Relaxed structures from a DFT study of one Mg atom on free-standing pristine monolayer GaS

They can include metastable forms and reference structures, such as a clean host or a free molecule. Learned potentials proposed many of the starting structures, and made any amorphous part.

A slab (Ga32MgS32), relaxed in r2SCAN+rVV10:
65
Lattice="14.3082 0 0 -7.1541 12.3913 0 0 0 19" pbc="T T F"
S 1.786 1.032 5.562
S 5.365 1.031 5.555
S 8.94 1.031 5.555
S 12.519 1.033 5.562
S -0.002 4.131 5.56
S 3.574 4.133 5.555
S 7.153 4.131 5.556
S 10.731 4.133 5.555
S -1.79 7.229 5.561
S 1.786 7.229 5.561
S 5.362 7.228 5.555
S 8.943 7.228 5.555
S -3.579 10.326 5.559
S -0.002 10.326 5.561
S 3.576 10.326 5.56
S 7.153 10.327 5.562
Ga -0.002 2.067 6.636
Ga 3.579 2.067 6.627
Ga 7.153 2.065 6.629
Ga 10.727 2.067 6.628
Ga -1.79 5.163 6.633
Ga 1.787 5.163 6.632
Ga 5.364 5.164 6.629
Ga 8.942 5.164 6.629
Ga -3.579 8.261 6.632
Ga -0.002 8.261 6.634
Ga 3.576 8.261 6.633
Ga 7.153 8.258 6.628
Ga -5.366 11.359 6.635
Ga -1.791 11.359 6.632
Ga 1.787 11.359 6.632
Ga 5.363 11.359 6.636
Ga -0.002 2.067 9.076
Ga 3.579 2.068 9.065
Ga 7.153 2.065 9.068
Ga 10.726 2.068 9.065
Ga -1.79 5.163 9.072
Ga 1.787 5.163 9.072
Ga 5.364 5.164 9.068
Ga 8.941 5.164 9.068
Ga -3.579 8.262 9.072
Ga -0.002 8.261 9.072
Ga 3.576 8.261 9.072
Ga 7.153 8.257 9.065
Ga -5.366 11.359 9.075
Ga -1.791 11.36 9.072
Ga 1.788 11.36 9.072
Ga 5.363 11.358 9.076
S 1.791 1.035 10.147
S 5.364 1.034 10.143
S 8.941 1.034 10.143
S 12.514 1.035 10.147
S -0.001 4.131 10.149
S 3.577 4.13 10.143
S 7.153 4.131 10.14
S 10.728 4.13 10.143
S -1.791 7.228 10.145
S 1.788 7.228 10.145
S 5.365 7.228 10.143
S 8.94 7.228 10.143
S -3.578 10.326 10.149
S -0.002 10.327 10.145
S 3.575 10.326 10.149
S 7.153 10.322 10.147
Mg -0.001 0.003 13.445

A slab (Ga32MgS32), relaxed in r2SCAN+rVV10:
65
Lattice="14.3082 0 0 -7.1541 12.3913 0 0 0 19" pbc="T T F"
S 1.787 1.033 5.531
S 5.365 1.032 5.528
S 8.94 1.032 5.529
S 12.518 1.033 5.531
S -0.002 4.131 5.53
S 3.576 4.131 5.526
S 7.152 4.131 5.53
S 10.729 4.131 5.527
S -1.79 7.23 5.528
S 1.787 7.23 5.528
S 5.364 7.229 5.53
S 8.941 7.229 5.53
S -3.578 10.326 5.528
S -0.002 10.327 5.53
S 3.574 10.326 5.528
S 7.152 10.326 5.526
Ga -0.002 2.066 6.605
Ga 3.576 2.067 6.601
Ga 7.152 2.065 6.603
Ga 10.728 2.067 6.601
Ga -1.792 5.164 6.601
Ga 1.788 5.164 6.601
Ga 5.363 5.163 6.603
Ga 8.942 5.163 6.603
Ga -3.578 8.262 6.602
Ga -0.002 8.261 6.602
Ga 3.575 8.262 6.602
Ga 7.152 8.262 6.603
Ga -5.367 11.358 6.601
Ga -1.791 11.359 6.602
Ga 1.787 11.359 6.602
Ga 5.364 11.358 6.601
Ga -0.002 2.066 9.045
Ga 3.577 2.066 9.039
Ga 7.152 2.066 9.041
Ga 10.728 2.066 9.039
Ga -1.791 5.165 9.039
Ga 1.788 5.165 9.039
Ga 5.363 5.163 9.041
Ga 8.941 5.163 9.041
Ga -3.579 8.261 9.041
Ga -0.002 8.261 9.041
Ga 3.575 8.261 9.041
Ga 7.152 8.262 9.041
Ga -5.367 11.358 9.039
Ga -1.791 11.36 9.041
Ga 1.787 11.36 9.041
Ga 5.363 11.358 9.039
S 1.789 1.032 10.117
S 5.364 1.034 10.115
S 8.941 1.034 10.115
S 12.516 1.032 10.117
S -0.002 4.133 10.117
S 3.574 4.131 10.115
S 7.152 4.131 10.114
S 10.73 4.131 10.115
S -1.791 7.229 10.115
S 1.787 7.229 10.115
S 5.364 7.229 10.114
S 8.941 7.229 10.114
S -3.579 10.326 10.115
S -0.002 10.327 10.114
S 3.576 10.326 10.115
S 7.152 10.327 10.115
Mg 0.011 2.079 13.474

A slab (Ga32MgS32), relaxed in r2SCAN+rVV10:
65
Lattice="14.3082 0 0 -7.1541 12.3913 0 0 0 19" pbc="T T F"
S 1.76 1.049 5.56
S 5.336 1.049 5.56
S 8.915 1.047 5.552
S 12.489 1.047 5.552
S -0.028 4.149 5.552
S 3.548 4.146 5.558
S 7.124 4.149 5.552
S 10.702 4.147 5.554
S -1.815 7.244 5.552
S 1.76 7.245 5.558
S 5.336 7.245 5.558
S 8.911 7.244 5.553
S -3.606 10.343 5.56
S -0.03 10.343 5.557
S 3.548 10.342 5.558
S 7.125 10.342 5.558
Ga -0.033 2.083 6.625
Ga 3.548 2.082 6.633
Ga 7.128 2.083 6.625
Ga 10.702 2.081 6.626
Ga -1.817 5.18 6.626
Ga 1.759 5.179 6.63
Ga 5.336 5.179 6.63
Ga 8.913 5.18 6.627
Ga -3.606 8.274 6.625
Ga -0.03 8.277 6.63
Ga 3.548 8.277 6.632
Ga 7.125 8.277 6.63
Ga -5.395 11.375 6.633
Ga -1.817 11.375 6.633
Ga 1.759 11.375 6.63
Ga 5.337 11.375 6.63
Ga -0.033 2.084 9.063
Ga 3.548 2.082 9.073
Ga 7.128 2.083 9.063
Ga 10.702 2.081 9.065
Ga -1.817 5.179 9.065
Ga 1.759 5.178 9.069
Ga 5.337 5.178 9.069
Ga 8.913 5.179 9.065
Ga -3.606 8.273 9.063
Ga -0.03 8.277 9.069
Ga 3.548 8.277 9.07
Ga 7.126 8.277 9.069
Ga -5.395 11.374 9.073
Ga -1.817 11.375 9.073
Ga 1.759 11.376 9.069
Ga 5.337 11.376 9.069
S 1.756 1.051 10.144
S 5.34 1.051 10.145
S 8.914 1.05 10.14
S 12.49 1.05 10.14
S -0.031 4.146 10.14
S 3.548 4.147 10.146
S 7.126 4.146 10.14
S 10.702 4.147 10.138
S -1.819 7.243 10.14
S 1.759 7.244 10.142
S 5.337 7.244 10.142
S 8.915 7.243 10.14
S -3.606 10.338 10.145
S -0.029 10.342 10.146
S 3.548 10.343 10.142
S 7.125 10.342 10.146
Mg 3.554 0.014 13.448

A slab (Ga32MgS32), relaxed in r2SCAN+rVV10:
65
Lattice="14.3082 0 0 -7.1541 12.3913 0 0 0 19" pbc="T T F"
S 8.818 0.975 7.017
S 10.718 4.266 7.016
S 5.338 1.009 7.153
S 0.035 4.092 7.228
S 3.584 4.112 7.224
S 7.14 4.138 7.226
S -1.767 7.228 7.209
S 1.811 7.215 7.205
S 5.385 7.231 7.224
S 8.949 7.262 7.154
S -3.56 10.315 7.238
S 0.01 10.307 7.209
S 3.628 10.314 7.228
S 1.821 1.011 7.272
S 12.617 0.977 7.288
S 7.189 10.308 7.273
Ga 10.516 2.189 7.909
Ga -1.784 5.145 8.239
Ga 1.806 11.363 8.238
Ga 3.638 2.046 8.306
Ga 7.139 2.07 8.288
Ga 1.815 5.161 8.298
Ga 5.359 5.166 8.298
Ga 8.93 5.172 8.288
Ga -3.585 8.235 8.284
Ga 0.022 8.248 8.284
Ga 3.592 8.238 8.298
Ga 7.201 8.216 8.306
Ga -5.323 11.334 8.342
Ga -1.771 11.378 8.283
Ga 0.11 2.078 8.357
Ga 5.409 11.257 8.357
Mg 11.997 1.335 9.808
Ga 9.638 2.699 10.104
Ga 3.658 2.044 10.749
Ga 7.086 2.039 10.72
Ga -1.8 5.117 10.681
Ga 1.809 5.154 10.736
Ga 5.354 5.169 10.732
Ga 8.93 5.235 10.722
Ga -3.566 8.226 10.729
Ga 0.027 8.245 10.714
Ga 3.595 8.247 10.736
Ga 7.212 8.2 10.749
Ga -1.753 11.366 10.729
Ga 1.822 11.391 10.681
Ga -5.297 11.319 10.778
Ga 0.149 2.025 10.896
Ga 5.474 11.25 10.896
S 8.972 1.052 11.693
S 10.729 4.097 11.695
S 0.013 4.136 11.81
S 3.584 4.116 11.812
S 7.136 4.14 11.771
S -1.756 7.187 11.758
S 1.808 7.217 11.807
S 5.381 7.228 11.812
S -3.506 10.285 11.811
S 0.052 10.319 11.758
S 3.579 10.312 11.81
S 1.921 0.991 11.866
S 5.358 0.986 11.89
S 8.979 7.258 11.89
S 7.256 10.231 11.866
S 12.729 0.911 11.984

A slab (Ga32MgS32), relaxed in r2SCAN+rVV10:
65
Lattice="14.3082 0 0 -7.1541 12.3913 0 0 0 19" pbc="T T F"
S 12.516 1.246 6.731
S 7.335 10.218 6.732
S 0.051 4.228 7.012
S -3.469 10.324 7.012
S 1.796 1.039 7.086
S 5.403 1.046 7.051
S 7.167 4.139 7.072
S 3.606 4.159 7.051
S 10.744 4.172 7.063
S 8.984 7.22 7.063
S -1.729 7.264 7.063
S 8.962 1 7.168
S 1.867 7.316 7.175
S 5.346 7.264 7.168
S 0.114 10.353 7.176
S 3.707 10.402 7.175
Ga 5.698 11.552 7.858
Ga -0.061 2.117 8.011
Ga -5.352 11.283 8.01
Ga 3.61 2.086 8.105
Ga 10.811 2.076 8.074
Ga -1.756 5.196 8.111
Ga 1.831 5.198 8.134
Ga 8.956 5.172 8.144
Ga -3.534 8.275 8.111
Ga 7.202 8.327 8.074
Ga -1.738 11.38 8.134
Ga 7.166 2.084 8.168
Ga 5.386 5.166 8.168
Ga 0.03 8.28 8.203
Ga 3.636 8.373 8.299
Ga 1.914 11.356 8.299
Mg 6.647 12.101 10.149
Ga 10.786 2.048 10.529
Ga 3.599 2.079 10.531
Ga -0.065 2.293 10.505
Ga 7.165 8.318 10.529
Ga -5.202 11.192 10.505
Ga 7.154 2.075 10.605
Ga -1.805 5.186 10.556
Ga 1.804 5.155 10.564
Ga 5.373 5.159 10.605
Ga 8.934 5.159 10.569
Ga -3.567 8.238 10.556
Ga -0.034 8.243 10.638
Ga -1.789 11.378 10.564
Ga 4.522 10.87 10.677
Ga 3.484 8.234 10.783
Ga 1.719 11.294 10.783
S 1.733 1.002 11.443
S 10.729 4.124 11.606
S 8.935 7.232 11.606
S 5.347 1.039 11.662
S 8.971 1.056 11.658
S 12.558 1.146 11.68
S 3.572 4.114 11.662
S 7.161 4.136 11.683
S 0.006 4.208 11.68
S 1.713 7.137 11.731
S -1.825 7.209 11.684
S 5.399 7.243 11.658
S -3.508 10.295 11.68
S -0.118 10.309 11.73
S 7.271 10.305 11.679
S 3.114 10.06 12.269

A slab (Ga32MgS32), relaxed in r2SCAN+rVV10:
65
Lattice="14.3082 0 0 -7.1541 12.3913 0 0 0 19" pbc="T T F"
S 9.017 7.165 6.434
S 5.253 7.138 6.454
S 5.369 1.007 6.629
S -0.028 4.141 6.567
S 3.519 4.061 6.581
S 7.148 4.091 6.602
S 10.735 4.097 6.625
S -1.794 7.24 6.624
S 1.758 7.223 6.62
S 7.168 10.239 6.633
S 8.964 1.007 6.664
S 12.503 0.97 6.72
S 0.023 10.33 6.671
S 3.644 10.309 6.73
S -3.61 10.353 6.736
S 1.756 0.934 6.75
Ga 7.14 8.038 7.516
Ga -0.029 2.093 7.64
Ga 5.323 5.13 7.613
Ga 8.936 5.183 7.636
Ga 3.571 2.025 7.681
Ga 7.161 2.042 7.701
Ga 10.731 2.061 7.742
Ga 1.763 5.149 7.659
Ga -1.804 5.168 7.68
Ga -3.622 8.228 7.67
Ga 3.586 8.202 7.699
Ga -0.011 8.254 7.715
Ga 1.839 11.336 7.748
Ga -1.769 11.356 7.74
Ga -5.465 11.24 7.845
Ga 5.463 11.3 7.882
Ga 6.866 8.207 9.901
Ga -0.097 2.233 10.037
Ga 3.674 2.135 10.106
Ga 7.179 2.055 10.142
Ga 5.328 5.118 10.054
Ga -1.841 5.228 10.127
Ga 1.76 5.177 10.103
Ga 8.86 5.308 10.075
Ga -3.675 8.291 10.112
Ga 10.639 2.2 10.179
Ga 3.534 8.165 10.152
Ga -0.036 8.279 10.15
Ga 5.777 10.426 10.161
Ga 1.912 11.34 10.18
Ga -1.738 11.377 10.168
Ga -5.438 11.309 10.342
S 1.77 1.167 11.137
S 7.14 4.145 11.143
S 8.752 7.384 11.116
S 5.377 1.056 11.248
S 12.485 1.245 11.192
S 3.544 4.132 11.195
S -0.03 4.215 11.214
S 10.636 4.279 11.203
S 5.293 7.078 11.197
S 1.72 7.198 11.223
S -1.867 7.279 11.199
S 3.672 10.218 11.227
S -3.526 10.341 11.237
S 0.058 10.34 11.232
S 8.957 1.033 11.258
S 7.327 10.667 11.97
Mg -0.094 0.501 12.566

A slab (Ga32MgS32), relaxed in r2SCAN+rVV10:
65
Lattice="14.3082 0 0 -7.1541 12.3913 0 0 0 19" pbc="T T F"
S 5.261 7.133 6.631
S 9.077 7.146 6.578
S 3.526 4.057 6.797
S 7.161 4.095 6.799
S -1.763 7.237 6.836
S 1.773 7.225 6.838
S 7.216 10.232 6.797
S 5.37 1.021 6.858
S 8.995 1.034 6.898
S -0.006 4.093 6.919
S 10.772 4.083 6.875
S 0.024 10.341 6.872
S 3.641 10.33 6.903
S 1.736 0.972 7.025
S 12.547 1.011 6.96
S -3.6 10.369 6.95
Ga 7.189 8.011 7.622
Ga 5.33 5.122 7.812
Ga 8.956 5.186 7.824
Ga 3.579 2.039 7.949
Ga 7.168 2.054 7.916
Ga -1.786 5.182 7.939
Ga 1.801 5.155 7.909
Ga -3.6 8.232 7.858
Ga 3.61 8.225 7.86
Ga 0.006 8.267 7.928
Ga 1.833 11.35 7.93
Ga 10.767 2.059 8.017
Ga 5.484 11.318 7.989
Ga -1.764 11.369 7.962
Ga -0.026 2.063 8.074
Ga -5.451 11.267 8.068
Ga 6.947 8.05 10.004
Ga 5.973 10.271 10.123
Ga 5.326 5.084 10.257
Ga 1.801 5.201 10.343
Ga 8.874 5.32 10.255
Ga 3.591 8.121 10.314
Ga -3.66 8.314 10.302
Ga 3.594 2.098 10.376
Ga 7.169 2.072 10.355
Ga -1.816 5.253 10.372
Ga -0.017 8.301 10.364
Ga -1.759 11.398 10.394
Ga 1.839 11.391 10.358
Ga -0.023 2.16 10.522
Ga 10.715 2.2 10.46
Ga -5.436 11.447 10.567
S 7.157 4.161 11.344
S 8.775 7.392 11.312
S 3.691 10.278 11.348
S 3.566 4.14 11.431
S 10.619 4.328 11.399
S 5.34 7.079 11.376
S -1.85 7.321 11.415
S 1.772 7.257 11.437
S -3.56 10.356 11.433
S 8.962 1.043 11.472
S 5.388 1.069 11.464
S 1.828 1.152 11.521
S 0.015 4.287 11.458
S 0.054 10.36 11.452
S 12.457 1.642 11.859
S 7.254 10.695 12.07
Mg 5.233 11.797 12.422

A slab (Ga32MgS32), relaxed in r2SCAN+rVV10:
65
Lattice="14.3082 0 0 -7.1541 12.3913 0 0 0 19" pbc="T T F"
S 12.512 1.27 7.017
S 0.022 4.263 7.136
S 10.693 4.263 7.135
S 1.736 7.242 7.109
S 8.978 7.243 7.112
S 1.792 1.039 7.191
S 8.924 1.038 7.191
S 5.358 1.053 7.193
S 3.561 4.142 7.189
S 7.155 4.142 7.189
S 5.358 7.207 7.231
S -1.797 7.308 7.191
S -3.604 10.372 7.243
S 0.011 10.372 7.242
S 3.599 10.339 7.304
S 7.115 10.34 7.306
Ga 0.032 2.21 8.104
Ga 10.684 2.21 8.104
Ga -1.797 5.24 8.223
Ga 3.572 2.085 8.265
Ga 7.144 2.085 8.264
Ga 5.358 5.149 8.269
Ga 1.804 5.241 8.252
Ga 8.912 5.241 8.253
Ga 3.51 8.212 8.278
Ga 7.203 8.213 8.281
Ga -3.61 8.287 8.272
Ga 0.016 8.287 8.271
Ga -5.418 11.369 8.32
Ga -1.796 11.389 8.286
Ga 1.825 11.368 8.319
Ga 5.356 10.096 8.895
Mg 12.512 0.434 9.198
Ga 0.059 2.151 10.644
Ga 10.658 2.151 10.644
Ga 3.581 2.088 10.703
Ga 7.135 2.088 10.702
Ga -1.796 5.21 10.659
Ga 1.796 5.224 10.695
Ga 5.358 5.154 10.703
Ga 8.92 5.223 10.696
Ga 3.569 8.245 10.71
Ga 7.15 8.243 10.715
Ga -3.611 8.265 10.718
Ga 0.019 8.265 10.717
Ga -1.796 11.382 10.716
Ga -5.386 11.369 10.762
Ga 1.794 11.369 10.761
Ga 5.358 11.111 11.091
S 12.513 1.145 11.718
S -0.009 4.168 11.728
S 10.726 4.167 11.729
S 1.766 1.08 11.773
S 5.358 1.057 11.796
S 8.951 1.08 11.772
S 3.557 4.144 11.777
S 7.159 4.144 11.777
S -1.796 7.247 11.762
S 1.749 7.216 11.846
S 5.358 7.21 11.775
S 8.969 7.215 11.848
S -3.574 10.343 11.792
S -0.019 10.342 11.791
S 3.458 10.245 11.982
S 7.257 10.246 11.983

A slab (Ga32MgS32), relaxed in r2SCAN+rVV10:
65
Lattice="14.3082 0 0 -7.1541 12.3913 0 0 0 19" pbc="T T F"
Mg 5.501 11.793 6.577
S 3.482 10.691 6.93
S 12.59 1.64 7.141
S 1.778 1.042 7.528
S 5.351 1.068 7.536
S 8.911 1.15 7.481
S 10.722 4.285 7.543
S -3.623 10.358 7.547
S 7.172 4.138 7.569
S 0.119 4.326 7.602
S 5.4 7.077 7.623
S -1.719 7.319 7.585
S 8.967 7.256 7.562
S -0.011 10.354 7.566
S 3.581 4.16 7.656
S 1.964 7.391 7.688
S 7.047 10.279 7.652
Ga 1.865 11.443 8.434
Ga 0.024 2.198 8.54
Ga 10.762 2.158 8.478
Ga 3.571 2.071 8.646
Ga 7.145 2.097 8.625
Ga -1.754 5.251 8.628
Ga -3.553 8.299 8.635
Ga -5.408 11.39 8.641
Ga -1.811 11.397 8.606
Ga 5.413 5.082 8.744
Ga 8.936 5.2 8.655
Ga 1.865 5.319 8.745
Ga 7.148 8.121 8.685
Ga 0.091 8.313 8.698
Ga 4.765 10.269 8.879
Ga 3.793 8.047 8.996
Ga 10.765 2.061 10.926
Ga 1.88 11.265 10.932
Ga -0.029 2.055 10.983
Ga 5.255 11.317 11.014
Ga -1.806 11.367 11.038
Ga 7.16 2.038 11.052
Ga 3.571 2.054 11.085
Ga -1.785 5.18 11.06
Ga 8.936 5.154 11.09
Ga 0.031 8.231 11.142
Ga 7.129 8.223 11.138
Ga -3.576 8.266 11.071
Ga -5.403 11.349 11.07
Ga 5.409 5.12 11.188
Ga 1.783 5.185 11.176
Ga 3.549 8.009 11.379
S 9.003 0.97 11.975
S 12.499 1.01 12.042
S 1.744 1.033 12.102
S 5.369 1.019 12.142
S -0.034 4.08 12.124
S 10.744 4.091 12.08
S -3.593 10.34 12.127
S 7.099 10.328 12.097
S 0.03 10.368 12.05
S 3.577 4.094 12.202
S 7.213 4.056 12.204
S -1.807 7.235 12.163
S 8.965 7.224 12.161
S 3.522 10.23 12.204
S 1.662 7.144 12.423
S 5.478 7.132 12.368

A slab (Ga32MgS32), relaxed in r2SCAN+rVV10:
65
Lattice="14.3082 0 0 -7.1541 12.3913 0 0 0 19" pbc="T T F"
Mg 10.848 0.502 6.432
S 3.429 10.667 7.033
S 1.799 1.03 7.743
S 5.378 1.053 7.754
S 12.578 1.243 7.809
S 7.21 4.129 7.807
S 10.784 4.212 7.789
S 0.119 4.275 7.8
S 5.463 7.076 7.806
S 9.036 7.195 7.778
S -1.685 7.275 7.803
S 7.084 10.215 7.777
S -3.611 10.336 7.77
S -0.028 10.338 7.765
S 8.985 1.164 7.865
S 3.615 4.143 7.86
S 2.003 7.382 7.886
Ga 1.886 11.306 8.66
Ga 0.116 2.196 8.822
Ga 4.978 10.424 8.841
Ga -5.464 11.338 8.822
Ga -1.816 11.374 8.833
Ga 3.577 2.052 8.86
Ga 7.082 2.132 8.895
Ga 5.428 5.116 8.949
Ga -1.712 5.224 8.875
Ga 8.994 5.174 8.899
Ga 1.895 5.306 8.927
Ga 7.223 8.162 8.851
Ga -3.516 8.276 8.851
Ga 0.123 8.288 8.89
Ga 10.852 2.229 8.964
Ga 3.89 8.204 9.102
Ga 5.293 11.296 11.121
Ga 1.913 11.236 11.158
Ga 3.594 2.039 11.302
Ga 7.185 2.022 11.321
Ga 0.025 2.057 11.259
Ga 8.992 5.146 11.343
Ga -1.749 5.164 11.322
Ga 0.07 8.224 11.332
Ga 7.17 8.198 11.304
Ga -3.542 8.251 11.287
Ga -5.391 11.332 11.254
Ga -1.785 11.352 11.262
Ga 10.786 2.089 11.36
Ga 5.433 5.127 11.39
Ga 1.819 5.18 11.366
Ga 3.616 8.034 11.487
S 9 0.931 12.251
S 1.792 1.003 12.339
S 12.561 0.965 12.281
S -3.576 10.326 12.332
S 0.057 10.349 12.266
S 7.112 10.306 12.272
S 5.388 1.004 12.373
S 0.02 4.093 12.376
S 3.607 4.088 12.4
S 7.236 4.057 12.421
S 10.783 4.137 12.434
S -1.758 7.236 12.378
S 8.998 7.219 12.383
S 3.588 10.234 12.37
S 5.503 7.135 12.549
S 1.738 7.161 12.568

A slab (Ga32MgS32), relaxed in r2SCAN+rVV10:
65
Lattice="14.3082 0 0 -7.1541 12.3913 0 0 0 19" pbc="T T F"
S 12.541 1.229 6.842
S 3.578 10.347 6.95
S 7.195 10.346 6.948
S 1.788 1.072 7.035
S 5.387 1.065 7.01
S 8.985 1.072 7.035
S 0.029 4.183 7.033
S 3.594 4.15 7.001
S 7.179 4.15 7.001
S 10.744 4.183 7.034
S 5.387 7.233 7.046
S -1.767 7.272 7.007
S 1.791 7.255 6.956
S 8.983 7.254 6.955
S -3.55 10.356 7.01
S 0.015 10.356 7.01
Ga -5.364 11.369 8.049
Ga 1.829 11.37 8.049
Ga 5.387 11.604 7.951
Ga -0.012 2.116 8.086
Ga 3.594 2.094 8.083
Ga 7.179 2.094 8.083
Ga 10.785 2.116 8.086
Ga -1.768 5.219 8.087
Ga 1.826 5.227 8.07
Ga 5.387 5.156 8.085
Ga 8.947 5.227 8.07
Ga -3.571 8.281 8.073
Ga 0.036 8.281 8.073
Ga 3.593 8.297 8.063
Ga 7.181 8.297 8.063
Ga -1.767 11.389 8.079
Ga 5.387 10.037 9.744
Ga -0.008 2.108 10.545
Ga 3.595 2.084 10.52
Ga 7.178 2.084 10.52
Ga 10.781 2.107 10.545
Ga 5.386 5.102 10.522
Ga -1.767 5.216 10.52
Ga 1.818 5.211 10.507
Ga 8.955 5.211 10.507
Ga 3.574 8.134 10.5
Ga 7.199 8.134 10.5
Ga -3.568 8.276 10.521
Ga 0.033 8.276 10.521
Ga -5.324 11.392 10.488
Ga -1.768 11.382 10.511
Ga 1.788 11.392 10.488
S 1.791 1.047 11.582
S 8.982 1.047 11.583
S 5.386 1.053 11.596
S 3.579 4.132 11.604
S 7.194 4.132 11.604
S 0.047 4.198 11.564
S 10.726 4.198 11.563
S 5.387 7.16 11.594
S -1.768 7.274 11.597
S 3.491 10.255 11.617
S 7.283 10.254 11.618
S -3.551 10.356 11.58
S 0.016 10.356 11.58
S 1.765 7.218 11.662
S 9.008 7.218 11.662
S 12.541 1.474 11.913
Mg 5.387 11.572 12.158

A slab (Ga32MgS32), relaxed in r2SCAN+rVV10:
65
Lattice="14.3082 0 0 -7.1541 12.3913 0 0 0 19" pbc="T T F"
S 1.94 0.906 6.847
S 5.396 0.985 7.035
S 8.937 0.975 6.958
S 12.511 0.978 6.956
S 0.009 4.108 6.955
S 3.582 4.064 7.038
S 7.15 4.089 7.003
S 10.716 4.1 7.049
S -1.776 7.203 6.958
S 1.798 7.19 7.013
S 5.374 7.184 7.012
S 8.943 7.194 7.003
S -3.555 10.265 7.035
S 0.019 10.276 7.009
S 3.581 10.278 7.012
S 7.18 10.296 7.037
Ga 0.196 1.913 7.958
Ga 3.587 1.983 8.089
Ga 7.198 2.02 8.073
Ga 10.74 2.014 8.066
Ga -1.774 5.123 8.066
Ga 1.77 5.113 8.053
Ga 5.369 5.117 8.085
Ga 8.916 5.139 8.088
Ga -3.549 8.187 8.073
Ga -0.009 8.21 8.076
Ga 3.584 8.218 8.081
Ga 7.162 8.222 8.085
Ga -5.324 11.332 8.089
Ga -1.759 11.302 8.089
Ga 1.794 11.334 8.075
Ga 5.366 11.341 8.053
Ga -1.168 2.701 9.741
Ga 3.581 1.99 10.548
Ga 7.181 2.021 10.509
Ga 10.589 2.079 10.503
Ga 1.808 5.136 10.491
Ga 5.362 5.123 10.523
Ga -1.906 5.221 10.503
Ga 8.87 5.166 10.524
Ga -3.56 8.201 10.509
Ga -0.012 8.215 10.523
Ga 3.579 8.221 10.513
Ga 7.153 8.225 10.523
Ga -5.333 11.334 10.548
Ga -1.761 11.304 10.522
Ga 1.788 11.333 10.523
Ga 5.365 11.296 10.491
S 12.384 0.948 11.619
S 5.419 0.993 11.566
S 3.561 4.079 11.585
S 7.126 4.085 11.606
S 10.653 4.136 11.596
S -0.028 4.232 11.62
S 1.799 7.19 11.582
S 5.364 7.19 11.599
S 8.934 7.216 11.606
S -3.55 10.241 11.566
S 0.02 10.275 11.599
S 3.582 10.278 11.582
S 7.157 10.306 11.585
S 8.892 0.971 11.664
S -1.795 7.244 11.664
S 2.153 0.783 11.917
Mg 0.167 1.93 12.153

A slab (Ga32MgS32), relaxed in r2SCAN+rVV10:
65
Lattice="14.3082 0 0 -7.1541 12.3913 0 0 0 19" pbc="T T F"
Mg 0.438 1.935 6.578
S 12.783 0.736 6.93
S 2.341 0.757 7.139
S 3.57 4.084 7.528
S 1.783 7.14 7.547
S 5.379 7.166 7.535
S -3.457 10.209 7.542
S 7.23 10.207 7.48
S 5.585 1.005 7.601
S 10.608 4.203 7.623
S -1.762 7.204 7.561
S 8.949 7.207 7.569
S 0.104 10.308 7.584
S 3.587 10.271 7.566
S 9.163 1.071 7.688
S -0.105 4.03 7.652
S 7.172 4.087 7.655
Ga 5.468 11.351 8.433
Ga 3.694 1.986 8.54
Ga -5.279 11.307 8.478
Ga 1.785 5.078 8.641
Ga 5.357 5.122 8.645
Ga 0.036 8.23 8.635
Ga 3.589 8.19 8.606
Ga 7.167 8.204 8.625
Ga -1.704 11.312 8.628
Ga 7.318 2.021 8.744
Ga -1.924 5.197 8.684
Ga 8.886 5.212 8.743
Ga -3.558 8.205 8.655
Ga 1.87 11.379 8.698
Ga 13.056 2.06 8.877
Ga 10.645 2.327 8.997
Ga -5.363 11.357 10.925
Ga 5.319 11.454 10.931
Ga -0.102 1.957 11.012
Ga 3.544 2.012 10.983
Ga 3.566 8.209 11.037
Ga -1.844 5.128 11.138
Ga 1.751 5.104 11.07
Ga 5.342 5.131 11.083
Ga -3.598 8.228 11.09
Ga -0.006 8.227 11.071
Ga 7.123 8.247 11.052
Ga -1.782 11.321 11.06
Ga 1.768 11.368 11.141
Ga 7.16 2.017 11.175
Ga 8.917 5.189 11.187
Ga 10.488 2.135 11.379
S 1.748 0.994 12.042
S 7.119 10.377 11.974
S 5.295 0.997 12.124
S -0.037 4.048 12.095
S 3.544 4.059 12.101
S 1.782 7.175 12.127
S 5.345 7.205 12.142
S -3.615 10.325 12.08
S 3.618 10.299 12.05
S 12.398 1.001 12.204
S 7.112 4.117 12.201
S -1.792 7.218 12.161
S 8.897 7.284 12.203
S -0.013 10.274 12.162
S 8.795 0.932 12.422
S 10.693 4.244 12.368
